Relaxed structures from a DFT study of these cases:
- solid Cu(C8H14NO)2 (C8H14NO has SMILES CC([O-])=CC(C)=NC(C)C); molecular crystal, 2 formula units per primitive cell
- gaseous Cu(C8H14NO)2 (C8H14NO has SMILES CC([O-])=CC(C)=NC(C)C); 2 formula units per primitive cell

They can include metastable forms, forms that only their symmetry keeps from distorting, and reference structures, such as a clean host or a free molecule. Many lattices were held, and may come from another functional.

The crystal (Cu(C8H14NO)2, net moment 2 μB), relaxed in rev-vdW-DF2 with the lattice free:
{"group": "C2/c", "cell": {"a": 11.024, "b": 9.805, "c": 16.138, "beta": 96.78}, "sites": [["C", "8f", 0.0063, 0.3297, 0.5778], ["C", "8f", 0.0543, 0.2628, 0.0007], ["C", "8f", 0.1208, 0.3888, 0.5775], ["C", "8f", 0.1581, 0.3651, 0.3364], ["C", "8f", 0.1788, 0.0459, 0.1618], ["C", "8f", 0.1858, 0.0103, 0.8753], ["C", "8f", 0.1922, 0.4565, 0.6446], ["C", "8f", 0.236, 0.4501, 0.2835], ["Cu", "4e", 0, 0.4059, 0.75], ["H", "8f", 0.0086, 0.2881, 0.0556], ["H", "8f", 0.0532, 0.1511, 0.9927], ["H", "8f", 0.0973, 0.2959, 0.2968], ["H", "8f", 0.1014, 0.4309, 0.3714], ["H", "8f", 0.11, 0.0277, 0.3306], ["H", "8f", 0.1175, 0.0143, 0.6167], ["H", "8f", 0.1218, 0.1074, 0.1993], ["H", "8f", 0.1507, 0.2944, 0.012], ["H", "8f", 0.16, 0.3849, 0.5185], ["H", "8f", 0.1693, 0.0225, 0.4381], ["H", "8f", 0.1811, 0.1226, 0.8727], ["H", "8f", 0.2075, 0.1221, 0.748], ["H", "8f", 0.218, 0.3028, 0.381], ["H", "8f", 0.2329, 0.1158, 0.1275], ["N", "8f", 0.1566, 0.4733, 0.7193], ["O", "8f", 0.0559, 0.3256, 0.8588]]}

A free molecule (16 C, 1 Cu, 28 H, 2 N and 2 O atoms, net moment 1 μB), relaxed in rev-vdW-DF2:
49
pbc="F F F"
H 2.585 -2.337 -2.634
H -1.454 1.818 3.697
H 4.516 -1.141 -2.286
H 4.178 0.589 -1.958
H 4.674 -0.472 -0.63
H -0.567 -1.413 4.489
H -1.753 -0.128 4.882
H -2.202 -1.496 3.814
H -0.544 -2.968 -3.404
H 1.06 -3.71 -3.227
H -0.256 -4.147 -2.11
H -1.73 4.012 1.268
H -1.316 3.828 2.986
H -0.064 4.294 1.81
H -3.612 -1.419 -0.586
H -2.5 -0.246 -1.34
H -2.424 -0.548 0.418
H -2.702 -3.648 0.309
H -0.986 -4.067 0.061
H -1.423 -2.814 1.249
H 0.257 2.959 -2.566
H -0.983 1.845 -1.932
H 0.724 1.328 -2.016
H 1.998 3.971 -0.971
H 1.883 3.656 0.781
H 2.419 2.357 -0.313
H -1.86 -2.604 -1.779
H -0.372 3.629 -0.317
O 2.099 0.057 -0.39
O -0.469 -0.806 1.922
C 1.993 -1.779 -1.91
C -1.023 1.334 2.822
C 2.64 -0.735 -1.257
C -0.923 -0.053 2.869
C 0.637 -2.185 -1.758
C -0.648 2.19 1.747
N -0.21 -1.627 -0.908
N -0.092 1.766 0.625
C 4.089 -0.435 -1.562
C -1.393 -0.802 4.094
C 0.2 -3.318 -2.671
C -0.951 3.663 1.966
C -2.586 -1.02 -0.562
C -1.68 -3.239 0.27
C 0.059 2.18 -1.813
C 1.737 3.213 -0.216
C -1.588 -2.153 -0.81
C 0.288 2.749 -0.411
Cu 0.276 -0.126 0.259
